Relaxed structures: I-43d Y2C3(110) on Fm-3m PbTe(110)

2 cells of Y2C3(110) on 3 of PbTe(110), with [001] along [1-1-2]; the film is strained by −3.0% and −3.0% in the plane and +3.2% along its normal. The learned potential PET-MAD placed the film on the substrate, for up to three pairs of terminations. DFT then relaxed up to 6 Å on each side of the interface, with the rest of the substrate held and the rest of the film rigid, and the same atoms of each slab alone.

The interface (48 C, 30 Pb, 30 Te and 32 Y atoms), relaxed in r2SCAN+rVV10:
140
Lattice="4.6017 6.5078 0 -9.2034 6.5078 0 0 0 48" pbc="T T F"
Te -6.905 6.439 6.891
Te -2.303 6.439 6.891
Te 2.298 6.439 6.891
Pb -2.302 3.416 7.068
Pb 2.299 3.416 7.068
Pb -2.302 9.924 7.068
Pb -4.602 6.506 8.998
Pb 0 6.506 8.998
Pb 4.601 6.506 8.998
Te -0.003 3.228 9.121
Te -4.604 9.736 9.121
Te -0.003 9.736 9.121
Pb -2.301 3.254 11.532
Pb 2.301 3.254 11.532
Te -6.902 6.508 11.532
Te -2.301 6.508 11.532
Te 2.301 6.508 11.532
Pb -2.301 9.762 11.532
Pb 0 0 13.833
Te -4.602 3.254 13.833
Te 0 3.254 13.833
Pb -4.602 6.508 13.833
Pb 0 6.508 13.833
Te -4.602 9.762 13.833
Pb -2.301 3.254 16.134
Pb 2.301 3.254 16.134
Te -6.902 6.508 16.134
Te -2.301 6.508 16.134
Te 2.301 6.508 16.134
Pb -2.301 9.762 16.134
Pb 0 0 18.435
Te -4.602 3.254 18.435
Te 0 3.254 18.435
Pb -4.602 6.508 18.435
Pb 0 6.508 18.435
Te -4.602 9.762 18.435
Pb -2.301 3.254 20.736
Pb 2.301 3.254 20.736
Te -6.902 6.508 20.736
Te -2.301 6.508 20.736
Te 2.301 6.508 20.736
Pb -2.301 9.762 20.736
Pb 0 0 23.036
Te -4.602 3.254 23.036
Te 0 3.254 23.036
Pb -4.602 6.508 23.036
Pb 0 6.508 23.036
Te -4.602 9.762 23.036
Te -7.001 6.5 25.249
Te -2.232 6.474 25.239
Pb -2.329 9.66 25.197
Pb -2.276 3.212 25.294
Pb 2.344 3.48 25.252
Te 2.301 6.548 25.385
Pb -4.751 6.806 27.155
Te -0.253 9.749 27.57
Te 0.315 3.331 27.666
Te -4.516 9.941 27.822
Pb -8.351 6.68 28.024
Pb -1.278 5.859 29.047
Y 2.416 5.194 29.478
Y 1.177 8.329 29.79
Y -5.937 8.157 29.898
Y -4.595 5.099 29.953
C -3.81 7.349 30.295
C 3.267 7.341 30.258
Y -2.409 9.241 30.296
Y 0.15 2.701 30.646
C 0.521 6.321 30.787
C 4.089 6.561 30.946
C -2.829 6.653 30.914
C -6.975 5.177 31.108
C 2.475 3.662 31.151
C 0.02 5.197 31.302
C -4.447 3.251 31.44
C -6.129 6.121 31.45
C -6.696 9.11 32.007
Y -4.669 10.92 32.141
Y -2.263 4.392 32.222
C 0.708 9.088 32.505
Y -0.89 7.343 32.59
Y -7.814 7.215 32.825
Y -4.396 7.313 32.794
Y 2.565 7.328 32.807
C -2.838 9.176 32.754
C -0.453 2.578 32.972
Y -5.741 4.352 33.337
Y 1.153 4.363 33.375
C -3.447 9.545 33.908
C -1.111 3.113 34.029
C -3.411 5.176 34.248
C -2.69 6.303 34.248
C 3.489 5.068 34.282
C 4.142 6.257 34.302
C -6.184 6.724 34.501
C 0.646 6.667 34.497
Y -3.458 2.721 35.065
Y -5.741 9.23 35.156
Y -1.149 5.011 35.641
Y -3.45 11.519 35.641
C -6.796 7.082 35.663
C 0.107 7.082 35.663
Y 0.004 1.754 35.768
C 1.23 3.863 35.804
Y -2.297 8.262 35.768
C -1.071 10.37 35.804
Y -4.57 5.991 36.318
Y 2.333 5.991 36.318
C 1.789 3.412 36.921
C -0.512 9.92 36.921
C -2.336 2.023 37.209
C -4.637 8.531 37.209
C -1.429 2.991 37.414
C -3.73 9.499 37.414
C -2.192 6.222 37.612
C -4.493 12.73 37.612
Y -6.89 7.652 37.935
Y 0.013 7.652 37.935
C -5.131 5.885 38.634
C 1.771 5.885 38.634
Y -3.255 4.073 38.815
Y 0.148 4.089 38.799
Y -5.556 10.581 38.815
Y -2.153 10.597 38.799
C -1.701 6.063 38.861
C -4.002 12.571 38.861
Y -1.304 1.157 39.311
Y -3.604 7.665 39.311
C -5.656 6.133 39.815
C 1.246 6.132 39.815
C -7.246 9.19 39.956
C -0.344 9.19 39.956
C 0.847 2.076 40.106
C -1.454 8.584 40.106
C -1.759 3.131 40.619
C -4.06 9.639 40.619
Y -7.648 6.466 40.971
Y -0.746 6.466 40.971
C -1.582 4.261 41.137
C -3.882 10.769 41.137

The strained slab of I-43d Y2C3(110) alone (48 C and 32 Y atoms), relaxed in r2SCAN+rVV10:
80
Lattice="4.6017 6.5078 0 -9.2034 6.5078 0 0 0 25.6" pbc="T T F"
Y -4.663 5.045 7.22
Y 2.24 5.045 7.22
Y -5.77 8.317 7.175
Y 1.132 8.317 7.175
C -3.666 7.236 7.442
C 3.237 7.236 7.442
Y 0.012 2.683 7.855
Y -2.289 9.191 7.855
C -6.477 6.316 8.099
C 0.426 6.316 8.099
C -2.899 6.49 8.215
C 4.004 6.49 8.215
C -6.917 5.12 8.457
C -0.015 5.12 8.457
C -4.409 3.311 8.757
C -6.71 9.819 8.757
Y -2.242 4.387 9.526
Y -4.543 10.895 9.526
C -6.086 9.022 9.696
C 0.817 9.022 9.695
Y -7.69 7.289 9.993
Y -0.788 7.289 9.993
Y -4.274 7.341 10.138
Y 2.629 7.341 10.138
C -0.328 2.554 10.239
C -2.629 9.062 10.239
Y -5.681 4.346 10.644
Y 1.222 4.346 10.644
C -1.056 3.045 11.29
C -3.357 9.553 11.29
C -3.359 5.155 11.512
C 3.543 5.155 11.512
C -2.613 6.262 11.596
C 4.289 6.262 11.596
C -6.141 6.654 11.779
C 0.761 6.654 11.779
Y -3.349 2.704 12.392
Y -5.65 9.212 12.392
Y -1.046 5 12.927
C -6.693 7.07 12.949
C 0.21 7.07 12.949
Y -3.347 11.507 12.927
Y 0.107 1.742 13.055
C 1.333 3.851 13.09
Y -2.194 8.25 13.055
C -0.968 10.359 13.09
Y -4.467 5.98 13.604
Y 2.436 5.98 13.604
C 1.892 3.401 14.207
C -0.409 9.909 14.207
C -2.233 2.011 14.496
C -4.534 8.519 14.496
C -1.326 2.98 14.701
C -3.627 9.487 14.701
C -2.089 6.211 14.898
C -4.39 12.718 14.898
Y -6.787 7.641 15.222
Y 0.116 7.641 15.222
C -5.028 5.874 15.921
C 1.874 5.874 15.921
Y -3.152 4.062 16.101
Y 0.251 4.078 16.085
C -8.501 6.052 16.148
C -1.598 6.052 16.148
Y -5.453 10.57 16.101
Y -2.05 10.586 16.085
Y -1.2 1.146 16.597
Y -3.501 7.654 16.597
C -5.553 6.121 17.102
C 1.349 6.121 17.102
C -7.143 9.178 17.243
C -0.241 9.178 17.243
C 0.95 2.065 17.392
C -1.351 8.573 17.392
C -1.656 3.12 17.906
C -3.957 9.627 17.906
Y -7.545 6.454 18.258
Y -0.643 6.454 18.258
C -1.479 4.25 18.424
C -3.779 10.758 18.424

The interface (48 C, 30 Pb, 30 Te and 32 Y atoms), relaxed in r2SCAN+rVV10:
140
Lattice="4.6017 6.5078 0 -9.2034 6.5078 0 0 0 48" pbc="T T F"
Te -6.905 6.439 6.759
Te -2.303 6.439 6.759
Te 2.298 6.439 6.759
Pb -2.302 3.416 6.936
Pb 2.299 3.416 6.936
Pb -2.302 9.924 6.936
Pb -4.602 6.506 8.867
Pb 0 6.506 8.867
Pb 4.601 6.506 8.867
Te -0.003 3.228 8.989
Te -4.604 9.736 8.989
Te -0.003 9.736 8.989
Pb -2.301 3.254 11.4
Pb 2.301 3.254 11.4
Te -6.902 6.508 11.4
Te -2.301 6.508 11.4
Te 2.301 6.508 11.4
Pb -2.301 9.762 11.4
Pb 0 0 13.701
Te -4.602 3.254 13.701
Te 0 3.254 13.701
Pb -4.602 6.508 13.701
Pb 0 6.508 13.701
Te -4.602 9.762 13.701
Pb -2.301 3.254 16.002
Pb 2.301 3.254 16.002
Te -6.902 6.508 16.002
Te -2.301 6.508 16.002
Te 2.301 6.508 16.002
Pb -2.301 9.762 16.002
Pb 0 0 18.303
Te -4.602 3.254 18.303
Te 0 3.254 18.303
Pb -4.602 6.508 18.303
Pb 0 6.508 18.303
Te -4.602 9.762 18.303
Pb -2.301 3.254 20.604
Pb 2.301 3.254 20.604
Te -6.902 6.508 20.604
Te -2.301 6.508 20.604
Te 2.301 6.508 20.604
Pb -2.301 9.762 20.604
Pb 0 0 22.905
Te -4.602 3.254 22.905
Te 0 3.254 22.905
Pb -4.602 6.508 22.905
Pb 0 6.508 22.905
Te -4.602 9.762 22.905
Pb 2.245 3.31 25.116
Te -6.891 6.513 25.053
Pb -2.223 9.817 25.145
Pb -2.324 3.219 25.206
Te -2.305 6.527 25.209
Te 2.414 6.493 25.351
Pb -4.655 6.811 27.151
Te 0.074 9.448 27.434
Te -4.659 9.87 27.463
Pb -0.086 0.228 27.616
Te -0.107 3.334 27.554
Pb -0.957 6.513 28.24
Y 2.213 4.584 29.339
Y -4.315 4.858 29.665
Y -1.901 2.154 30.038
C 0.987 6.531 30.027
C -5.777 6.681 30.004
Y -4.226 8.736 30.291
C -6.426 7.523 30.732
C 0.498 7.503 30.729
C 0.441 2.602 31.007
C -1.834 9.275 31.086
C 0.764 3.826 31.245
C -2.594 4.098 31.229
C -1.464 10.5 31.221
C -5.422 10.893 31.22
Y -8.795 6.641 31.516
Y -1.812 6.876 31.843
C -1.665 1.356 32.309
C -2.984 4.778 32.31
Y 1.57 5.829 32.47
Y 0.407 9.153 32.547
C -5.274 11.104 32.532
Y -5.325 5.988 32.567
C -4.039 8.026 32.587
Y -6.622 9.058 32.622
Y -0.817 3.559 33.181
Y -3.029 10.155 33.203
C -1.377 1.09 33.582
C -7.676 6.536 33.638
C -3.412 7.643 33.718
C -0.012 7.166 33.855
C -0.792 6.115 34.092
C -5.374 4.005 34.272
C 1.53 4.026 34.266
C -6.62 7.065 34.272
Y -3.016 5.303 34.87
Y -5.375 11.783 34.87
C -4.61 3.518 35.27
C 2.221 3.502 35.321
Y 0.68 1.712 35.44
Y -1.621 8.22 35.44
C -1.234 3.581 35.557
Y -5.076 8.22 35.567
Y 1.827 8.22 35.567
C -3.535 10.089 35.557
Y -6.46 5.313 36.067
Y 0.442 5.313 36.067
C -1.777 3.999 36.706
C -4.078 10.506 36.706
C -4.113 6.057 37.034
C 2.79 6.057 37.034
C -3.432 7.217 37.082
C 3.471 7.217 37.082
C -6.911 7.54 37.262
C -0.008 7.54 37.262
Y -4.157 3.68 37.799
Y -6.458 10.188 37.799
Y -1.792 5.921 38.449
C -7.373 7.981 38.446
C -0.47 7.981 38.446
Y -4.093 12.429 38.449
Y -0.643 2.642 38.486
Y -2.944 9.15 38.486
C -6.615 4.897 39.056
C 0.288 4.897 39.056
Y -5.194 6.828 39.072
Y 1.709 6.828 39.072
C -2.787 2.598 39.841
C 1.048 4.098 39.833
C -5.088 9.106 39.841
C -1.253 10.606 39.833
C -2.542 3.866 39.861
C -4.843 10.374 39.861
C -0.443 0.991 40.33
C -2.744 7.498 40.33
Y -7.395 8.638 40.675
Y -0.493 8.638 40.675
C -9.019 6.657 41.063
C -2.117 6.657 41.063
Y -0.825 4.71 41.258
Y -3.126 11.218 41.258

The strained slab of I-43d Y2C3(110) alone (48 C and 32 Y atoms), relaxed in r2SCAN+rVV10:
80
Lattice="4.6017 6.5078 0 -9.2034 6.5078 0 0 0 25.6" pbc="T T F"
Y 2.046 4.639 6.883
Y -4.452 4.82 7.078
C 1.144 6.788 7.254
C -5.294 7.019 7.31
Y -1.743 2.115 7.734
C -6.026 7.857 7.939
Y -4.027 9.292 7.943
C 0.578 7.555 8.112
C -2.531 4.127 8.42
C -5.518 11.355 8.425
C 0.552 2.705 8.543
C -1.557 10.576 8.468
C 0.763 3.998 8.65
C -1.656 9.276 8.635
C -3.18 5.073 9.115
Y -8.702 6.922 9.422
Y -1.772 7 9.362
C -4.708 11.089 9.48
Y 1.616 5.988 9.958
Y -5.216 6.11 9.98
Y -6.462 9.349 9.965
Y 0.494 9.303 9.951
C -1.735 1.589 10.104
C -3.989 8.198 10.132
Y -0.733 3.737 10.601
Y -2.875 10.288 10.744
C -1.19 0.927 11.162
C -6.96 7.422 11.189
C -3.444 7.585 11.205
C 0.033 7.311 11.335
C -0.637 6.142 11.357
C -7.484 6.226 11.51
C -5.093 4.239 11.704
C 1.764 4.23 11.708
Y -2.956 5.437 12.435
Y -5.24 11.921 12.4
C 2.297 3.64 12.807
C -4.605 3.663 12.83
Y 0.764 1.804 12.887
Y -1.537 8.312 12.887
C -1.15 3.674 13.005
Y -4.992 8.313 13.015
Y 1.91 8.313 13.015
C -3.451 10.182 13.005
Y -6.377 5.406 13.515
Y 0.526 5.406 13.515
C -1.693 4.091 14.154
C -3.994 10.599 14.154
C -1.047 0.802 14.53
C -4.029 6.15 14.481
C 2.873 6.15 14.481
C -3.348 7.31 14.53
C -6.827 7.633 14.71
C 0.075 7.632 14.71
Y -4.074 3.773 15.247
Y -6.375 10.281 15.247
Y -0.559 2.735 15.933
Y -1.709 6.014 15.896
C -7.289 8.074 15.894
C -0.387 8.074 15.894
Y -2.86 9.242 15.933
Y -4.01 12.521 15.896
C -6.531 4.989 16.504
C 0.371 4.989 16.504
Y -5.11 6.92 16.52
Y 1.792 6.92 16.52
C -2.703 2.691 17.288
C -2.459 3.958 17.309
C -5.771 4.191 17.281
C 1.132 4.19 17.281
C -5.004 9.198 17.288
C -4.76 10.466 17.309
C -0.36 1.083 17.778
C -2.661 7.591 17.778
Y -7.312 8.731 18.122
Y -0.409 8.731 18.122
C -8.936 6.75 18.511
C -2.033 6.75 18.511
Y -0.741 4.803 18.706
Y -3.042 11.31 18.706

The interface (48 C, 30 Pb, 30 Te and 32 Y atoms), relaxed in r2SCAN+rVV10:
140
Lattice="4.6017 6.5078 0 -9.2034 6.5078 0 0 0 48" pbc="T T F"
Te -6.905 6.439 6.942
Te -2.303 6.439 6.942
Te 2.298 6.439 6.942
Pb -2.302 3.416 7.119
Pb 2.299 3.416 7.119
Pb -2.302 9.924 7.119
Pb -4.602 6.506 9.049
Pb 0 6.506 9.049
Pb 4.601 6.506 9.049
Te -0.003 3.228 9.172
Te -4.604 9.736 9.172
Te -0.003 9.736 9.172
Pb -2.301 3.254 11.583
Pb 2.301 3.254 11.583
Te -6.902 6.508 11.583
Te -2.301 6.508 11.583
Te 2.301 6.508 11.583
Pb -2.301 9.762 11.583
Pb 0 0 13.884
Te -4.602 3.254 13.884
Te 0 3.254 13.884
Pb -4.602 6.508 13.884
Pb 0 6.508 13.884
Te -4.602 9.762 13.884
Pb -2.301 3.254 16.185
Pb 2.301 3.254 16.185
Te -6.902 6.508 16.185
Te -2.301 6.508 16.185
Te 2.301 6.508 16.185
Pb -2.301 9.762 16.185
Pb 0 0 18.486
Te -4.602 3.254 18.486
Te 0 3.254 18.486
Pb -4.602 6.508 18.486
Pb 0 6.508 18.486
Te -4.602 9.762 18.486
Pb -2.301 3.254 20.787
Pb 2.301 3.254 20.787
Te -6.902 6.508 20.787
Te -2.301 6.508 20.787
Te 2.301 6.508 20.787
Pb -2.301 9.762 20.787
Pb 0 0 23.087
Te -4.602 3.254 23.087
Te 0 3.254 23.087
Pb -4.602 6.508 23.087
Pb 0 6.508 23.087
Te -4.602 9.762 23.087
Te -2.299 6.482 25.307
Pb -2.25 9.739 25.304
Pb -2.173 3.191 25.449
Pb 2.282 3.264 25.392
Te -6.882 6.513 25.51
Te 2.245 6.528 25.463
Te -4.548 9.937 27.31
Pb -4.522 6.36 27.432
Pb 0.069 6.436 27.645
Te 0.1 3.273 27.837
Te -0.259 9.788 27.842
Pb -8.744 6.347 28.521
C -6.591 6.367 29.617
Y -2.414 2.751 29.678
C 1.465 6.965 29.828
Y -5.201 8.848 29.972
C 1.081 5.919 30.433
C -5.568 6.422 30.376
C -3.282 4.815 30.719
C -2.17 5.389 30.934
C -5.654 11.162 30.908
C -4.592 11.883 30.897
Y -5.521 3.911 31.144
C -3.104 8.818 31.098
C -0.672 2.271 31.188
Y 1.351 3.796 31.549
C 0.866 8.856 31.869
Y -0.558 6.737 32.142
Y -7.517 6.717 32.18
Y -3.98 6.739 32.249
Y 2.844 6.753 32.221
C -6.043 8.639 32.173
C -2.387 8.645 32.165
C -0.191 2.039 32.379
Y -1.945 3.801 32.957
Y -4.308 10.281 32.983
C 0.768 8.701 33.177
C -5.581 5.412 33.275
C -6.513 8.901 33.411
C 1.22 5.604 33.523
C -1.961 11.103 33.645
C 0.311 4.662 33.716
C -2.253 6.141 33.977
C -4.704 12.571 33.994
Y -1.931 8.662 34.618
Y 0.379 2.151 34.655
C -3.134 6.605 34.898
C 3.872 6.526 35.085
Y -4.26 4.517 35.16
Y 2.641 4.473 35.172
C -1.873 3.266 35.293
Y -5.392 7.716 35.272
Y 1.499 7.698 35.276
C -4.174 9.774 35.293
Y -0.826 5.423 35.877
Y -3.126 11.931 35.877
C -1.321 2.814 36.44
C -3.622 9.321 36.44
C -7.664 7.814 36.614
C -0.762 7.814 36.614
C -6.964 8.94 36.732
C -0.061 8.94 36.732
C -5.396 5.714 36.949
C 1.507 5.714 36.949
Y -3.139 7.021 37.515
Y 3.764 7.02 37.515
Y 0.526 3.592 38.106
C -4.779 5.344 38.113
C 2.124 5.344 38.113
Y -1.775 10.099 38.106
Y -2.907 3.464 38.237
Y -5.208 9.971 38.237
C -1.306 5.26 38.551
C -3.607 11.768 38.551
Y -6.616 7.114 38.717
Y 0.286 7.114 38.717
C -1.894 6.095 39.484
C -4.195 12.603 39.484
C -4.424 7.855 39.945
C 2.478 7.855 39.945
C -7.256 9.216 39.981
C -0.353 9.216 39.981
C -1.761 2.574 40.248
C -4.061 9.081 40.248
Y -4.306 5.418 40.354
Y 2.597 5.418 40.354
C 1.122 3.488 40.645
C -1.179 9.996 40.645
Y 0.162 1.306 41.016
Y -0.89 4.574 41.049
Y -2.138 7.814 41.016
Y -3.191 11.082 41.049

The strained slab of I-43d Y2C3(110) alone (48 C and 32 Y atoms), relaxed in r2SCAN+rVV10:
80
Lattice="4.6017 6.5078 0 -9.2034 6.5078 0 0 0 25.6" pbc="T T F"
C -5.708 6.911 7.182
C 1.194 6.911 7.182
Y -2.591 2.598 7.33
Y -4.892 9.106 7.33
C -5.94 5.779 7.684
C 0.963 5.779 7.683
C -3.341 4.734 8.162
C -5.642 11.242 8.163
C -2.229 5.328 8.33
C -4.53 11.835 8.33
C -0.62 2.285 8.517
C -2.92 8.792 8.518
Y 1.409 3.791 8.949
Y -0.892 10.299 8.949
C -5.89 8.703 9.444
C 1.012 8.703 9.444
Y -7.426 6.71 9.488
Y -4.003 6.744 9.53
Y -0.524 6.71 9.488
Y 2.899 6.744 9.53
C -0.13 2.038 9.717
C -2.43 8.546 9.717
Y -1.899 3.795 10.369
Y -4.2 10.303 10.369
C -6.397 8.88 10.688
C 0.506 8.88 10.688
C -5.615 5.625 10.885
C 1.288 5.625 10.885
C -6.585 4.722 11.043
C 0.318 4.722 11.043
C -2.37 6.072 11.369
C -4.671 12.58 11.369
Y 0.448 2.114 12.003
Y -1.853 8.622 12.003
Y -4.202 4.454 12.54
Y 2.7 4.453 12.54
C -2.951 6.495 12.49
C 3.952 6.494 12.49
Y -5.341 7.68 12.644
Y 1.562 7.68 12.644
C -1.794 3.23 12.68
C -4.095 9.738 12.68
Y -0.746 5.387 13.264
Y -3.047 11.895 13.264
C -1.241 2.777 13.827
C -3.542 9.285 13.827
C -7.585 7.778 14.001
C -0.682 7.777 14.001
C -6.884 8.904 14.119
C 0.019 8.904 14.119
C -5.316 5.678 14.336
C 1.587 5.678 14.336
Y -3.059 6.984 14.902
Y 3.843 6.984 14.902
Y 0.606 3.555 15.493
C -4.699 5.308 15.5
C 2.203 5.307 15.5
Y -1.695 10.063 15.493
Y -2.828 3.427 15.624
Y -5.128 9.935 15.624
C -1.227 5.224 15.938
C -3.527 11.731 15.938
Y -6.537 7.077 16.104
Y 0.366 7.077 16.104
C -1.814 6.059 16.871
C -4.115 12.567 16.871
C -4.345 7.818 17.332
C 2.558 7.818 17.332
C -7.176 9.18 17.368
C -0.274 9.18 17.368
C -1.681 2.537 17.635
C -3.982 9.045 17.635
Y -4.226 5.381 17.741
Y 2.677 5.381 17.741
C 1.202 3.451 18.032
C -1.099 9.959 18.032
Y 0.242 1.27 18.403
Y -0.81 4.537 18.436
Y -2.059 7.777 18.403
Y -3.111 11.045 18.436
